Relaxed structures: P4/nmm LaOBr(001) on Fm-3m MgO(100)

1 cell of LaOBr(001) on 2 of MgO(100), with [010] along [001]; the film is strained by +1.0% and +1.0% in the plane and −1.2% along its normal. The learned potential PET-MAD placed the film on the substrate, for up to three pairs of terminations. DFT then relaxed up to 6 Å on each side of the interface, with the rest of the substrate held and the rest of the film rigid, and the same atoms of each slab alone.

The interface (6 Br, 6 La, 18 Mg and 24 O atoms), relaxed in r2SCAN+rVV10:
54
Lattice="2.9591 2.9591 0 -2.9591 2.9591 0 0 0 53.76" pbc="T T F"
O 1.477 1.479 6.942
O 1.477 4.438 6.942
Mg -0.003 2.959 6.958
Mg 2.956 2.959 6.958
Mg 1.477 1.479 9.046
Mg 1.477 4.439 9.046
O -0.003 2.958 9.065
O 2.956 2.959 9.065
Mg -0.002 2.959 11.14
Mg 2.957 2.959 11.14
O 1.478 1.479 11.158
O 1.478 4.438 11.158
O 0 0 13.24
Mg -1.48 1.48 13.24
Mg 1.48 1.48 13.24
O 0 2.959 13.24
Mg 0 0 15.333
O -1.48 1.48 15.333
O 1.48 1.48 15.333
Mg 0 2.959 15.333
O 0 0 17.425
Mg -1.48 1.48 17.425
Mg 1.48 1.48 17.425
O 0 2.959 17.425
Mg 0 0 19.523
O -1.48 1.479 19.526
O 1.48 1.479 19.526
Mg 0 2.959 19.527
O 0 0 21.62
Mg -1.479 1.48 21.63
Mg 1.48 1.479 21.63
O 0 2.959 21.627
Mg 0 0 23.684
Mg 0 2.959 23.738
O -1.479 1.48 23.751
O 1.48 1.479 23.751
Br 0 2.945 26.806
La 0 5.902 28.347
O -1.48 4.423 29.52
O 1.479 4.423 29.52
La 0 2.944 30.694
Br 0 5.902 32.169
Br -0.001 2.944 34.163
La -0.001 5.904 35.644
O -1.482 4.424 36.819
O 1.478 4.423 36.821
La -0.001 2.946 37.996
Br 0 5.902 39.478
Br -0.001 2.944 41.471
La 0 5.907 42.947
O -1.477 4.426 44.129
O 1.484 4.424 44.13
La 0.002 2.946 45.305
Br 0.002 5.902 46.881

The strained slab of P4/nmm LaOBr(001) alone (6 Br, 6 La and 6 O atoms), relaxed in r2SCAN+rVV10:
18
Lattice="2.9591 2.9591 0 -2.9591 2.9591 0 0 0 33.6" pbc="T T F"
Br -0.003 2.94 6.751
La -0.003 5.902 8.323
O -1.481 4.421 9.495
O 1.478 4.421 9.495
La -0.002 2.943 10.669
Br -0.001 5.899 12.15
Br -0.002 2.941 14.144
La -0.002 5.901 15.625
O -1.484 4.421 16.8
O 1.477 4.42 16.802
La -0.002 2.943 17.977
Br -0.001 5.899 19.459
Br -0.002 2.941 21.453
La -0.002 5.904 22.928
O -1.479 4.423 24.11
O 1.483 4.421 24.111
La 0.001 2.943 25.286
Br 0 5.899 26.862
